Relaxed crystal structures

Ti3H2 (Immm), relaxed in r2SCAN:
{"group": "Immm", "cell": {"a": 2.9, "b": 4.443, "c": 8.868}, "sites": [["Ti", "2a", 0, 0, 0], ["Ti", "4i", 0, 0, 0.3236], ["H", "4h", 0, 0.236, 0.5]]}

Nb3H2 (C2/m), relaxed in r2SCAN:
{"group": "C2/m", "cell": {"a": 8.461, "b": 4.831, "c": 2.923, "beta": 90.52}, "sites": [["Nb", "2a", 0, 0, 0], ["Nb", "4i", 0.3259, 0, 0.3301], ["H", "4h", 0, 0.2608, 0.5]]}

Na2NbH6 (I4/mmm), relaxed in r2SCAN:
{"group": "I4/mmm", "cell": {"a": 5.309, "c": 14.438}, "sites": [["Nb", "4e", 0, 0, 0.0876], ["Na", "4d", 0, 0.5, 0.25], ["Na", "4e", 0, 0, 0.3968], ["H", "8i", 0.2766, 0, 0], ["H", "16m", 0.2188, 0.2188, 0.1504]]}

NaNi4H8 (C2/m), relaxed in r2SCAN:
{"group": "C2/m", "cell": {"a": 8.795, "b": 5.072, "c": 6.879, "beta": 127.03}, "sites": [["Na", "2a", 0, 0, 0], ["Ni", "4h", 0, 0.2513, 0.5], ["Ni", "4i", 0.2558, 0, 0.5112], ["H", "4i", 0.0166, 0, 0.3573], ["H", "4i", 0.492, 0, 0.6569], ["H", "8j", 0.2371, 0.2534, 0.6504]]}

SrCeH4 (P4/mmm), relaxed in r2SCAN:
{"group": "P4/mmm", "cell": {"a": 4.02, "c": 5.697}, "sites": [["Sr", "1a", 0, 0, 0], ["Ce", "1d", 0.5, 0.5, 0.5], ["H", "4i", 0, 0.5, 0.266]]}

SrCeH4 (P4/mmm), relaxed in PBEsol:
{"group": "P4/mmm", "cell": {"a": 3.911, "c": 5.639}, "sites": [["Sr", "1a", 0, 0, 0], ["Ce", "1d", 0.5, 0.5, 0.5], ["H", "4i", 0, 0.5, 0.2704]]}

CeNiBiH2 (P63/mmc), relaxed in r2SCAN:
{"group": "P6_3/mmc", "cell": {"a": 4.46, "c": 8.747}, "sites": [["Ce", "2a", 0, 0, 0], ["Ni", "2c", "1/3", "2/3", 0.25], ["Bi", "2d", "1/3", "2/3", 0.75], ["H", "4f", "1/3", "2/3", 0.0697]]}

NaNi4H8 (I-4m2), relaxed in r2SCAN:
{"group": "I-4m2", "cell": {"a": 5.215, "c": 7.816}, "sites": [["Na", "2a", 0, 0, 0], ["Ni", "8i", 0.2489, 0, 0.3681], ["H", "8g", 0.2823, 0.2823, 0], ["H", "8h", 0.2571, 0.7571, 0.25]]}
